Relaxed structures from a DFT study of the hcp Ru(0001) / 12.3 Cl atoms per nm² / hcp Ru(0001) junction

They can include metastable forms and reference structures, such as a clean host or a free molecule. Learned potentials proposed many of the starting structures, and made any amorphous part.

The stack (Cl7Ru90), relaxed in r2SCAN under constraints:
97
Lattice="8.1127 0 0 -4.0563 7.0258 0 0 0 38" pbc="T T F"
Ru 0 1.561 6.5
Ru 2.704 1.561 6.5
Ru 5.408 1.561 6.5
Ru -1.352 3.903 6.5
Ru 1.352 3.903 6.5
Ru 4.056 3.903 6.5
Ru -2.704 6.245 6.5
Ru 0 6.245 6.5
Ru 2.704 6.245 6.5
Ru 0 0 8.631
Ru 2.704 0 8.631
Ru 5.408 0 8.631
Ru -1.352 2.342 8.631
Ru 1.352 2.342 8.631
Ru 4.056 2.342 8.631
Ru -2.704 4.684 8.631
Ru 0 4.684 8.631
Ru 2.704 4.684 8.631
Ru 0 1.558 10.767
Ru 2.707 1.56 10.756
Ru 5.41 1.561 10.768
Ru -1.35 3.902 10.765
Ru 1.35 3.9 10.757
Ru 4.056 3.905 10.756
Ru -2.705 6.243 10.765
Ru -0.001 6.246 10.766
Ru 2.702 6.245 10.768
Ru 5.396 0.002 12.915
Ru 1.349 2.343 12.916
Ru 4.056 2.338 12.914
Ru -1.344 2.35 12.914
Ru -2.692 4.682 12.914
Ru -0.005 4.694 12.916
Ru 2.707 4.685 12.914
Ru -1.359 7.016 12.915
Ru 4.061 7.014 12.914
Ru 2.718 1.577 14.94
Ru 1.362 3.883 14.941
Ru 4.035 3.904 14.938
Ru 0.01 1.512 14.955
Ru 5.446 1.593 14.953
Ru -1.357 3.892 14.963
Ru 0.012 6.246 14.963
Ru -2.712 6.251 14.963
Ru 2.657 6.258 14.954
Cl 2.716 3.117 16.907
Cl 0.747 0.302 17.019
Cl 6.143 2.828 17.023
Cl 1.238 6.215 17.023
Cl 4.071 0.886 19.865
Cl 0.045 3.212 19.863
Cl 4.072 5.53 19.868
Ru 0.025 0.064 21.809
Ru 2.746 0.096 21.81
Ru 5.417 0.096 21.808
Ru -1.307 2.436 21.808
Ru 1.362 2.436 21.811
Ru 4.082 2.408 21.812
Ru 0.027 4.749 21.81
Ru -2.696 4.777 21.812
Ru 2.747 4.777 21.814
Ru 0.026 1.643 23.85
Ru 2.729 1.646 23.853
Ru 5.437 1.647 23.851
Ru -1.327 3.988 23.851
Ru 1.379 3.988 23.854
Ru 4.083 3.986 23.853
Ru -2.677 6.33 23.851
Ru 0.026 6.328 23.85
Ru 2.728 6.33 23.851
Ru 0.026 0.084 26.004
Ru 2.73 0.084 26.005
Ru 5.435 0.085 26.005
Ru -1.326 2.426 26.005
Ru 1.379 2.426 26.005
Ru 4.083 2.426 26.004
Ru -2.677 4.768 26.005
Ru 0.026 4.768 26.004
Ru 2.73 4.769 26.005
Ru 0.026 1.645 28.134
Ru 2.731 1.645 28.134
Ru 5.435 1.645 28.134
Ru -1.326 3.987 28.134
Ru 1.379 3.987 28.134
Ru 4.083 3.987 28.134
Ru -2.678 6.328 28.134
Ru 0.026 6.328 28.134
Ru 2.731 6.328 28.134
Ru 0.026 0.083 30.265
Ru 2.731 0.083 30.265
Ru 5.435 0.083 30.265
Ru -1.326 2.425 30.265
Ru 1.379 2.425 30.265
Ru 4.083 2.425 30.265
Ru -2.678 4.767 30.265
Ru 0.027 4.767 30.265
Ru 2.731 4.767 30.265

The stack (Cl7Ru90), relaxed in r2SCAN under constraints:
97
Lattice="8.1127 0 0 -4.0563 7.0258 0 0 0 38" pbc="T T F"
Ru 0 1.561 6.5
Ru 2.704 1.561 6.5
Ru 5.408 1.561 6.5
Ru -1.352 3.903 6.5
Ru 1.352 3.903 6.5
Ru 4.056 3.903 6.5
Ru -2.704 6.245 6.5
Ru 0 6.245 6.5
Ru 2.704 6.245 6.5
Ru 0 0 8.631
Ru 2.704 0 8.631
Ru 5.408 0 8.631
Ru -1.352 2.342 8.631
Ru 1.352 2.342 8.631
Ru 4.056 2.342 8.631
Ru -2.704 4.684 8.631
Ru 0 4.684 8.631
Ru 2.704 4.684 8.631
Ru -0.001 1.56 10.764
Ru 2.705 1.56 10.768
Ru 5.41 1.558 10.765
Ru -1.35 3.901 10.755
Ru 1.351 3.903 10.763
Ru 4.059 3.902 10.759
Ru -2.703 6.242 10.761
Ru 0.001 6.243 10.766
Ru 2.708 6.242 10.759
Ru 1.348 2.346 12.889
Ru 4.061 2.334 12.904
Ru 6.757 2.332 12.926
Ru 0.005 4.691 12.929
Ru 2.704 4.699 12.921
Ru 5.402 4.688 12.917
Ru -1.342 7.025 12.905
Ru 1.372 7.011 12.907
Ru 4.041 7.014 12.92
Ru 2.674 1.579 14.934
Ru -1.37 3.889 14.945
Ru 0.01 1.549 14.961
Ru 5.41 1.552 14.96
Ru 1.363 3.901 14.969
Ru 4.071 3.896 14.957
Ru -2.682 6.244 14.959
Ru 2.706 6.238 14.954
Ru -0.004 6.25 14.97
Cl 1.314 2.369 16.889
Cl 5.253 2.961 16.928
Cl -1.307 6.017 16.987
Cl 0.782 4.563 19.575
Cl 6.921 0.914 19.837
Cl 3.32 1.312 19.939
Cl 4.793 5.068 19.935
Ru -0.697 2.074 21.891
Ru 2.045 2.076 21.898
Ru 4.7 2.074 21.922
Ru -2.042 4.423 21.906
Ru 0.68 4.429 21.869
Ru 3.406 4.433 21.908
Ru -3.377 6.746 21.911
Ru -0.671 6.799 21.9
Ru 2.04 6.812 21.894
Ru 0.668 1.313 23.93
Ru 3.367 1.3 23.949
Ru 6.093 1.309 23.935
Ru -0.663 3.651 23.936
Ru 2.014 3.65 23.928
Ru 4.737 3.651 23.938
Ru -2.026 5.981 23.935
Ru 0.678 5.975 23.922
Ru 3.372 5.986 23.942
Ru -0.677 2.088 26.085
Ru 2.023 2.087 26.085
Ru 4.73 2.085 26.081
Ru -2.027 4.425 26.088
Ru 0.675 4.429 26.085
Ru 3.375 4.427 26.092
Ru -3.382 6.77 26.097
Ru -0.675 6.766 26.084
Ru 2.024 6.769 26.089
Ru 0.673 1.303 28.22
Ru 3.378 1.303 28.22
Ru 6.082 1.303 28.22
Ru -0.679 3.645 28.22
Ru 2.025 3.645 28.22
Ru 4.73 3.645 28.22
Ru -2.031 5.987 28.22
Ru 0.673 5.987 28.22
Ru 3.378 5.987 28.22
Ru -0.679 2.083 30.351
Ru 2.025 2.083 30.351
Ru 4.73 2.083 30.351
Ru -2.031 4.425 30.351
Ru 0.673 4.425 30.351
Ru 3.378 4.425 30.351
Ru -3.383 6.767 30.351
Ru -0.679 6.767 30.351
Ru 2.025 6.767 30.351

The stack (Cl7Ru90), relaxed in r2SCAN under constraints:
97
Lattice="8.1127 0 0 -4.0563 7.0258 0 0 0 38" pbc="T T F"
Ru 0 1.561 6.5
Ru 2.704 1.561 6.5
Ru 5.408 1.561 6.5
Ru -1.352 3.903 6.5
Ru 1.352 3.903 6.5
Ru 4.056 3.903 6.5
Ru -2.704 6.245 6.5
Ru 0 6.245 6.5
Ru 2.704 6.245 6.5
Ru 0 0 8.631
Ru 2.704 0 8.631
Ru 5.408 0 8.631
Ru -1.352 2.342 8.631
Ru 1.352 2.342 8.631
Ru 4.056 2.342 8.631
Ru -2.704 4.684 8.631
Ru 0 4.684 8.631
Ru 2.704 4.684 8.631
Ru -0.001 1.558 10.765
Ru 2.703 1.562 10.765
Ru 5.406 1.56 10.768
Ru -1.352 3.899 10.768
Ru 1.354 3.901 10.756
Ru 4.058 3.903 10.768
Ru -2.703 6.243 10.766
Ru -0.002 6.242 10.758
Ru 2.703 6.246 10.757
Ru 2.698 0.01 12.913
Ru 5.41 0.001 12.917
Ru 1.345 2.33 12.914
Ru 4.044 2.342 12.916
Ru 6.764 2.329 12.914
Ru -2.697 4.691 12.915
Ru -0.004 4.684 12.913
Ru 2.703 4.679 12.914
Ru -4.046 7.023 12.917
Ru 1.362 3.917 14.937
Ru 0.006 6.219 14.941
Ru 2.681 6.242 14.943
Ru -0.008 1.567 14.965
Ru 2.714 1.56 14.962
Ru 5.362 1.575 14.958
Ru -1.342 3.85 14.954
Ru 4.091 3.933 14.954
Ru -2.709 6.23 14.963
Cl 1.322 5.435 16.905
Cl 3.927 1.535 17.025
Cl -0.672 2.608 17.022
Cl 4.729 5.2 17.019
Cl 6.594 0.455 19.983
Cl 2.527 2.821 19.987
Cl -1.493 5.146 19.989
Ru 1.206 2.034 21.933
Ru 3.876 2.035 21.93
Ru 6.598 2.004 21.929
Ru 2.542 4.347 21.933
Ru -0.179 4.375 21.934
Ru 5.265 4.375 21.93
Ru -1.513 6.688 21.931
Ru 1.207 6.717 21.931
Ru 3.877 6.717 21.931
Ru -0.161 1.243 23.974
Ru 2.542 1.241 23.972
Ru 5.244 1.244 23.973
Ru -1.514 3.582 23.972
Ru 1.189 3.585 23.976
Ru 3.896 3.586 23.973
Ru -2.867 5.927 23.973
Ru -0.16 5.927 23.975
Ru 2.542 5.925 23.974
Ru 1.189 2.023 26.128
Ru 3.895 2.024 26.128
Ru 6.598 2.023 26.127
Ru -0.162 4.365 26.128
Ru 2.543 4.365 26.127
Ru 5.246 4.365 26.128
Ru -1.514 6.707 26.127
Ru 1.189 6.708 26.128
Ru 3.895 6.707 26.128
Ru -0.162 1.242 28.257
Ru 2.542 1.242 28.257
Ru 5.247 1.242 28.257
Ru -1.514 3.584 28.257
Ru 1.19 3.584 28.257
Ru 3.895 3.584 28.257
Ru -2.866 5.926 28.257
Ru -0.162 5.926 28.257
Ru 2.542 5.926 28.257
Ru 1.19 2.023 30.388
Ru 3.895 2.023 30.388
Ru 6.599 2.023 30.388
Ru -0.162 4.365 30.388
Ru 2.542 4.365 30.388
Ru 5.247 4.365 30.388
Ru -1.514 6.707 30.388
Ru 1.19 6.707 30.388
Ru 3.895 6.707 30.388

The stack (Cl7Ru91), relaxed in r2SCAN under constraints:
98
Lattice="8.1127 0 0 -4.0563 7.0258 0 0 0 38" pbc="T T F"
Ru 0 1.561 6.5
Ru 2.704 1.561 6.5
Ru 5.408 1.561 6.5
Ru -1.352 3.903 6.5
Ru 1.352 3.903 6.5
Ru 4.056 3.903 6.5
Ru -2.704 6.245 6.5
Ru 0 6.245 6.5
Ru 2.704 6.245 6.5
Ru 0 0 8.631
Ru 2.704 0 8.631
Ru 5.408 0 8.631
Ru -1.352 2.342 8.631
Ru 1.352 2.342 8.631
Ru 4.056 2.342 8.631
Ru -2.704 4.684 8.631
Ru 0 4.684 8.631
Ru 2.704 4.684 8.631
Ru 4.058 3.901 10.748
Ru -0.002 1.561 10.766
Ru 2.704 1.558 10.76
Ru 5.407 1.554 10.763
Ru -1.347 3.906 10.762
Ru 1.347 3.902 10.762
Ru -2.703 6.246 10.76
Ru 0.002 6.242 10.771
Ru 2.702 6.248 10.762
Ru 0.002 0.004 12.919
Ru 5.398 0 12.932
Ru 1.347 2.338 12.921
Ru 4.059 2.329 12.905
Ru 6.751 2.347 12.905
Ru -2.692 4.686 12.905
Ru -0.005 4.689 12.932
Ru 2.71 4.681 12.88
Ru -1.341 7.018 12.919
Ru 2.703 1.534 14.945
Ru 1.39 3.919 14.939
Ru 4.042 3.91 14.923
Ru 2.708 6.206 14.937
Ru -2.679 6.256 14.946
Ru -0.012 1.566 14.984
Ru 5.402 1.567 14.953
Ru -1.362 3.907 14.956
Ru 0.005 6.237 15.025
Cl 1.404 0.743 16.899
Cl 6.539 2.481 16.895
Cl 2.8 4.648 16.858
Cl 0.206 6.379 17.557
Cl -2.682 4.684 19.017
Cl 6.852 0.569 19.568
Cl 2.704 2.841 19.573
Ru -0.686 5.674 19.654
Ru 5.444 4.485 21.432
Ru 1.41 6.826 21.435
Ru 1.413 2.149 21.529
Ru 4.065 2.146 21.531
Ru 6.815 2.121 21.508
Ru 0.069 4.38 21.478
Ru 2.732 4.44 21.526
Ru 4.093 6.843 21.517
Ru -1.379 6.902 21.495
Ru 5.448 1.343 23.541
Ru -1.306 3.707 23.536
Ru -2.652 6.036 23.547
Ru 0.037 6.035 23.544
Ru 2.733 6.039 23.539
Ru 0.036 1.354 23.563
Ru 2.755 1.369 23.605
Ru 1.404 3.701 23.596
Ru 4.118 3.707 23.561
Ru 1.387 2.135 25.714
Ru 4.109 2.139 25.724
Ru 6.799 2.138 25.704
Ru 0.039 4.48 25.704
Ru 2.751 4.486 25.724
Ru 5.459 4.483 25.713
Ru -1.31 6.819 25.705
Ru 1.396 6.821 25.701
Ru 4.097 6.818 25.705
Ru 0.044 1.356 27.838
Ru 2.748 1.356 27.838
Ru 5.452 1.356 27.838
Ru -1.308 3.698 27.838
Ru 1.396 3.698 27.838
Ru 4.1 3.698 27.838
Ru -2.66 6.04 27.838
Ru 0.044 6.04 27.838
Ru 2.748 6.04 27.838
Ru 1.396 2.137 29.969
Ru 4.1 2.137 29.969
Ru 6.804 2.137 29.969
Ru 0.044 4.479 29.969
Ru 2.748 4.479 29.969
Ru 5.452 4.479 29.969
Ru -1.308 6.821 29.969
Ru 1.396 6.821 29.969
Ru 4.1 6.821 29.969

The stack (Cl7Ru89), relaxed in r2SCAN under constraints:
96
Lattice="8.1127 0 0 -4.0563 7.0258 0 0 0 38" pbc="T T F"
Ru 0 1.561 6.5
Ru 2.704 1.561 6.5
Ru 5.408 1.561 6.5
Ru -1.352 3.903 6.5
Ru 1.352 3.903 6.5
Ru 4.056 3.903 6.5
Ru -2.704 6.245 6.5
Ru 0 6.245 6.5
Ru 2.704 6.245 6.5
Ru 0 0 8.631
Ru 2.704 0 8.631
Ru 5.408 0 8.631
Ru -1.352 2.342 8.631
Ru 1.352 2.342 8.631
Ru 4.056 2.342 8.631
Ru -2.704 4.684 8.631
Ru 0 4.684 8.631
Ru 2.704 4.684 8.631
Ru 0 1.561 10.761
Ru 2.703 1.561 10.76
Ru 5.409 1.561 10.76
Ru -1.353 3.903 10.76
Ru 1.353 3.903 10.76
Ru 4.056 3.903 10.76
Ru -2.704 6.245 10.76
Ru 0 6.245 10.76
Ru 2.704 6.245 10.76
Ru 0 0.004 12.915
Ru 2.702 0 12.912
Ru 5.41 -0.001 12.913
Ru 1.353 2.342 12.914
Ru 4.055 2.344 12.915
Ru 6.757 2.342 12.913
Ru -2.705 4.684 12.911
Ru -0.001 4.685 12.911
Ru 2.703 4.684 12.913
Ru 5.39 1.55 14.956
Ru -0.002 1.583 14.957
Ru 2.72 1.551 14.956
Ru -1.337 3.895 14.951
Ru 1.334 3.895 14.954
Ru 4.056 3.923 14.956
Ru -2.722 6.236 14.954
Ru 2.722 6.236 14.956
Ru 0 6.264 14.953
Cl 4.054 0.756 16.9
Cl -0.018 3.147 16.896
Cl 4.069 5.468 16.901
Cl 0.876 1.289 19.626
Cl 1.965 5.021 19.736
Cl -1.608 5.292 19.792
Cl 4.06 2.375 19.994
Ru 2.434 1.525 21.638
Ru -0.218 1.529 21.714
Ru 5.296 1.452 21.704
Ru 1.137 3.901 21.745
Ru 2.465 6.228 21.731
Ru -1.514 3.87 21.761
Ru -2.908 6.184 21.757
Ru -0.244 6.194 21.758
Ru 1.14 2.309 23.75
Ru 3.843 2.325 23.753
Ru 6.52 2.302 23.777
Ru -0.224 4.644 23.788
Ru 2.507 4.634 23.773
Ru 5.164 4.629 23.76
Ru -1.574 7.013 23.751
Ru 1.136 7 23.776
Ru 3.831 6.989 23.768
Ru -0.216 1.533 25.891
Ru 2.489 1.532 25.903
Ru 5.177 1.53 25.916
Ru -1.575 3.874 25.926
Ru 1.134 3.871 25.912
Ru 3.839 3.869 25.886
Ru -2.926 6.211 25.916
Ru -0.228 6.216 25.915
Ru 2.485 6.207 25.91
Ru 1.128 2.311 28.038
Ru 3.832 2.311 28.038
Ru 6.536 2.311 28.038
Ru -0.224 4.653 28.038
Ru 2.48 4.653 28.038
Ru 5.184 4.653 28.038
Ru -1.576 6.995 28.038
Ru 1.128 6.995 28.038
Ru 3.832 6.995 28.038
Ru -0.224 1.53 30.169
Ru 2.48 1.53 30.169
Ru 5.184 1.53 30.169
Ru -1.576 3.872 30.169
Ru 1.128 3.872 30.169
Ru 3.832 3.872 30.169
Ru -2.928 6.214 30.169
Ru -0.224 6.214 30.169
Ru 2.48 6.214 30.169

The stack (Cl7Ru88), relaxed in r2SCAN under constraints:
95
Lattice="8.1127 0 0 -4.0563 7.0258 0 0 0 38" pbc="T T F"
Ru 0 1.561 6.5
Ru 2.704 1.561 6.5
Ru 5.408 1.561 6.5
Ru -1.352 3.903 6.5
Ru 1.352 3.903 6.5
Ru 4.056 3.903 6.5
Ru -2.704 6.245 6.5
Ru 0 6.245 6.5
Ru 2.704 6.245 6.5
Ru 0 0 8.631
Ru 2.704 0 8.631
Ru 5.408 0 8.631
Ru -1.352 2.342 8.631
Ru 1.352 2.342 8.631
Ru 4.056 2.342 8.631
Ru -2.704 4.684 8.631
Ru 0 4.684 8.631
Ru 2.704 4.684 8.631
Ru 2.699 1.557 10.746
Ru 5.407 1.564 10.736
Ru 1.347 3.897 10.747
Ru 4.063 3.904 10.739
Ru 2.708 6.241 10.737
Ru -0.008 1.556 10.784
Ru -1.357 3.898 10.75
Ru -2.709 6.242 10.75
Ru -0.005 6.24 10.803
Ru 4.057 2.374 12.841
Ru 2.737 4.663 12.833
Ru 5.415 0.006 12.886
Ru 8.109 0.004 12.92
Ru -1.35 2.338 12.913
Ru 1.338 2.33 12.879
Ru -0.003 4.676 12.911
Ru 5.378 4.665 12.888
Ru -1.358 7.024 12.911
Ru 5.239 1.534 14.921
Ru 2.793 1.591 14.923
Ru 1.426 3.951 14.918
Ru 2.61 6.1 14.912
Ru 0.011 6.241 14.948
Ru -1.381 3.958 14.98
Ru -2.691 6.183 14.98
Cl 6.415 2.348 16.734
Cl 1.874 2.643 16.838
Cl 3.858 6.457 16.826
Cl -1.082 5.61 16.958
Cl 0.933 1.023 19.765
Cl 4.977 3.383 19.758
Cl 0.964 5.711 19.756
Ru 4.995 0.227 21.704
Ru 2.272 0.255 21.705
Ru 7.714 0.256 21.706
Ru 0.936 2.568 21.704
Ru 3.657 2.598 21.705
Ru 6.327 2.599 21.702
Ru -0.397 4.939 21.702
Ru 2.273 4.94 21.707
Ru 4.992 4.911 21.705
Ru -0.418 1.808 23.745
Ru 2.29 1.807 23.747
Ru 4.993 1.805 23.744
Ru -1.765 4.15 23.744
Ru 0.937 4.146 23.745
Ru 3.64 4.149 23.748
Ru -3.119 6.489 23.747
Ru -0.416 6.491 23.746
Ru 2.29 6.491 23.748
Ru 2.289 0.245 25.899
Ru 4.993 0.245 25.898
Ru 7.696 0.245 25.899
Ru 0.936 2.587 25.898
Ru 3.64 2.587 25.899
Ru 6.345 2.587 25.899
Ru -0.416 4.929 25.899
Ru 2.289 4.929 25.899
Ru 4.993 4.928 25.898
Ru -0.416 1.805 28.028
Ru 2.289 1.805 28.028
Ru 4.993 1.805 28.028
Ru -1.768 4.147 28.028
Ru 0.936 4.147 28.028
Ru 3.641 4.147 28.028
Ru -3.12 6.489 28.028
Ru -0.416 6.489 28.028
Ru 2.289 6.489 28.028
Ru 2.289 0.244 30.159
Ru 4.993 0.244 30.159
Ru 7.697 0.244 30.159
Ru 0.936 2.586 30.159
Ru 3.641 2.586 30.159
Ru 6.345 2.586 30.159
Ru -0.416 4.928 30.159
Ru 2.289 4.928 30.159
Ru 4.993 4.928 30.159

One of the parted halves (Cl3Ru45), relaxed in r2SCAN with the first 18 atoms held:
48
Lattice="8.1127 0 0 -4.0563 7.0258 0 0 0 38" pbc="T T F"
Ru 0 1.561 6.5
Ru 2.704 1.561 6.5
Ru 5.408 1.561 6.5
Ru -1.352 3.903 6.5
Ru 1.352 3.903 6.5
Ru 4.056 3.903 6.5
Ru -2.704 6.245 6.5
Ru 0 6.245 6.5
Ru 2.704 6.245 6.5
Ru 0 0 8.631
Ru 2.704 0 8.631
Ru 5.408 0 8.631
Ru -1.352 2.342 8.631
Ru 1.352 2.342 8.631
Ru 4.056 2.342 8.631
Ru -2.704 4.684 8.631
Ru 0 4.684 8.631
Ru 2.704 4.684 8.631
Ru -0.001 1.561 10.76
Ru 2.705 1.56 10.76
Ru 5.409 1.561 10.76
Ru -1.351 3.902 10.76
Ru 1.352 3.903 10.761
Ru 4.056 3.902 10.76
Ru -2.704 6.245 10.76
Ru -0.001 6.244 10.76
Ru 2.705 6.244 10.76
Ru 5.409 0.002 12.915
Ru -1.35 2.341 12.914
Ru 1.352 2.343 12.915
Ru 4.055 2.341 12.914
Ru -2.704 4.685 12.915
Ru -0.002 4.683 12.914
Ru 2.706 4.683 12.914
Ru -1.35 7.025 12.914
Ru 4.055 7.025 12.914
Ru 0.017 1.551 14.955
Ru 2.688 1.551 14.955
Ru 5.409 1.579 14.956
Ru -1.369 3.893 14.955
Ru 1.353 3.921 14.956
Ru 4.073 3.893 14.955
Ru 0.017 6.235 14.955
Ru 2.688 6.235 14.955
Ru -2.704 6.263 14.956
Cl 1.352 0.778 16.911
Cl 5.408 3.12 16.911
Cl 1.353 5.463 16.911

One of the parted halves (Cl4Ru45), relaxed in r2SCAN with the first 18 atoms held:
49
Lattice="8.1127 0 0 -4.0563 7.0258 0 0 0 38" pbc="T T F"
Ru 0 1.561 6.5
Ru 2.704 1.561 6.5
Ru 5.408 1.561 6.5
Ru -1.352 3.903 6.5
Ru 1.352 3.903 6.5
Ru 4.056 3.903 6.5
Ru -2.704 6.245 6.5
Ru 0 6.245 6.5
Ru 2.704 6.245 6.5
Ru 0 0 8.631
Ru 2.704 0 8.631
Ru 5.408 0 8.631
Ru -1.352 2.342 8.631
Ru 1.352 2.342 8.631
Ru 4.056 2.342 8.631
Ru -2.704 4.684 8.631
Ru 0 4.684 8.631
Ru 2.704 4.684 8.631
Ru 0 1.562 10.766
Ru 2.702 1.561 10.768
Ru 5.408 1.559 10.765
Ru -1.35 3.901 10.757
Ru 1.354 3.903 10.769
Ru 4.056 3.899 10.768
Ru -2.706 6.241 10.757
Ru -0.001 6.246 10.756
Ru 2.706 6.243 10.766
Ru -0.005 0.009 12.914
Ru 2.707 0.001 12.914
Ru 1.34 2.343 12.916
Ru 4.061 2.33 12.916
Ru 6.753 2.331 12.913
Ru 0 4.678 12.914
Ru 2.713 4.691 12.916
Ru 5.405 4.683 12.916
Ru 1.364 7.023 12.912
Ru -1.338 3.918 14.939
Ru -2.691 6.223 14.94
Ru -0.022 6.243 14.937
Ru 0.011 1.56 14.962
Ru 2.656 1.574 14.957
Ru 5.404 1.564 14.961
Ru 1.39 3.934 14.956
Ru 4.065 3.85 14.96
Ru 2.699 6.234 14.961
Cl -1.34 5.455 16.897
Cl 1.22 1.555 17.02
Cl 4.782 2.595 17.018
Cl 2.131 5.159 17.016

One of the parted halves (Cl3Ru45), relaxed in r2SCAN with the first 18 atoms held:
48
Lattice="8.1127 0 0 -4.0563 7.0258 0 0 0 38" pbc="T T F"
Ru -1.34 2.34 28.103
Ru 1.365 2.34 28.103
Ru 4.069 2.34 28.103
Ru -2.692 4.682 28.103
Ru 0.013 4.682 28.103
Ru 2.717 4.682 28.103
Ru -4.044 7.024 28.103
Ru -1.34 7.024 28.103
Ru 1.365 7.024 28.103
Ru 0.013 1.56 30.234
Ru 2.717 1.56 30.234
Ru 5.421 1.56 30.234
Ru -1.34 3.901 30.234
Ru 1.365 3.901 30.234
Ru 4.069 3.901 30.234
Ru -2.692 6.243 30.234
Ru 0.013 6.243 30.234
Ru 2.717 6.243 30.234
Cl 4.069 0.777 19.823
Cl 0.013 3.119 19.823
Cl 4.069 5.461 19.824
Ru 2.733 1.55 21.779
Ru 5.405 1.549 21.779
Ru 0.013 1.578 21.778
Ru -1.323 3.892 21.779
Ru 1.349 3.892 21.779
Ru 4.069 3.92 21.779
Ru -2.708 6.233 21.779
Ru 2.734 6.234 21.779
Ru 0.013 6.262 21.778
Ru 0.013 0 23.819
Ru -1.341 2.339 23.82
Ru 1.366 2.339 23.82
Ru 4.069 2.342 23.819
Ru -2.69 4.681 23.82
Ru 0.013 4.684 23.819
Ru 2.715 4.681 23.82
Ru -1.341 7.023 23.82
Ru 1.366 7.023 23.82
Ru 0.013 1.559 25.974
Ru 2.716 1.559 25.974
Ru 5.422 1.559 25.974
Ru -1.34 3.901 25.974
Ru 1.365 3.901 25.974
Ru 4.069 3.901 25.974
Ru -2.691 6.243 25.974
Ru 0.012 6.243 25.974
Ru 2.716 6.243 25.974

One of the parted halves (Cl3Ru45), relaxed in r2SCAN with the first 18 atoms held:
48
Lattice="8.1127 0 0 -4.0563 7.0258 0 0 0 38" pbc="T T F"
Ru 0 1.561 6.5
Ru 2.704 1.561 6.5
Ru 5.408 1.561 6.5
Ru -1.352 3.903 6.5
Ru 1.352 3.903 6.5
Ru 4.056 3.903 6.5
Ru -2.704 6.245 6.5
Ru 0 6.245 6.5
Ru 2.704 6.245 6.5
Ru 0 0 8.631
Ru 2.704 0 8.631
Ru 5.408 0 8.631
Ru -1.352 2.342 8.631
Ru 1.352 2.342 8.631
Ru 4.056 2.342 8.631
Ru -2.704 4.684 8.631
Ru 0 4.684 8.631
Ru 2.704 4.684 8.631
Ru 0.001 1.561 10.76
Ru 2.704 1.561 10.761
Ru 5.408 1.56 10.76
Ru -1.352 3.903 10.76
Ru 1.352 3.902 10.76
Ru 4.057 3.902 10.76
Ru -2.705 6.244 10.76
Ru 0.001 6.244 10.76
Ru 2.704 6.245 10.76
Ru 2.704 0.001 12.915
Ru -1.352 2.343 12.915
Ru 1.35 2.341 12.914
Ru 4.058 2.341 12.914
Ru 0.002 4.682 12.914
Ru 2.704 4.685 12.915
Ru 5.407 4.683 12.914
Ru -4.055 7.024 12.914
Ru 1.35 7.025 12.914
Ru -0.016 1.551 14.955
Ru 2.705 1.579 14.956
Ru 5.425 1.551 14.955
Ru -1.352 3.921 14.956
Ru 1.369 3.893 14.955
Ru 4.04 3.893 14.955
Ru -2.688 6.235 14.955
Ru -0.016 6.234 14.955
Ru 2.704 6.263 14.956
Cl 6.761 0.779 16.911
Cl 2.705 3.12 16.911
Cl -1.352 5.462 16.911

One of the parted halves (Cl4Ru45), relaxed in r2SCAN with the first 18 atoms held:
49
Lattice="8.1127 0 0 -4.0563 7.0258 0 0 0 38" pbc="T T F"
Ru -1.34 2.34 28.103
Ru 1.365 2.34 28.103
Ru 4.069 2.34 28.103
Ru -2.692 4.682 28.103
Ru 0.013 4.682 28.103
Ru 2.717 4.682 28.103
Ru -4.044 7.024 28.103
Ru -1.34 7.024 28.103
Ru 1.365 7.024 28.103
Ru 0.013 1.56 30.234
Ru 2.717 1.56 30.234
Ru 5.421 1.56 30.234
Ru -1.34 3.901 30.234
Ru 1.365 3.901 30.234
Ru 4.069 3.901 30.234
Ru -2.692 6.243 30.234
Ru 0.013 6.243 30.234
Ru 2.717 6.243 30.234
Cl 4.2 1.554 19.714
Cl 0.638 2.602 19.717
Cl 3.293 5.16 19.718
Cl -1.35 5.454 19.838
Ru 0.018 1.564 21.773
Ru 2.766 1.574 21.778
Ru 5.411 1.561 21.772
Ru 1.356 3.85 21.776
Ru -1.352 3.917 21.796
Ru 4.03 3.934 21.778
Ru -2.669 6.243 21.797
Ru 0 6.222 21.794
Ru 2.723 6.234 21.773
Ru 2.714 0 23.82
Ru 5.426 0.009 23.82
Ru -1.332 2.33 23.822
Ru 1.361 2.328 23.818
Ru 4.081 2.342 23.818
Ru -2.691 4.678 23.821
Ru 0.016 4.683 23.818
Ru 2.709 4.691 23.819
Ru 4.057 7.023 23.822
Ru 0.014 1.557 25.969
Ru 2.719 1.56 25.965
Ru 5.421 1.561 25.968
Ru -1.342 3.9 25.978
Ru 1.365 3.898 25.966
Ru 4.067 3.901 25.966
Ru -2.691 6.244 25.978
Ru 0.015 6.24 25.977
Ru 2.715 6.242 25.968
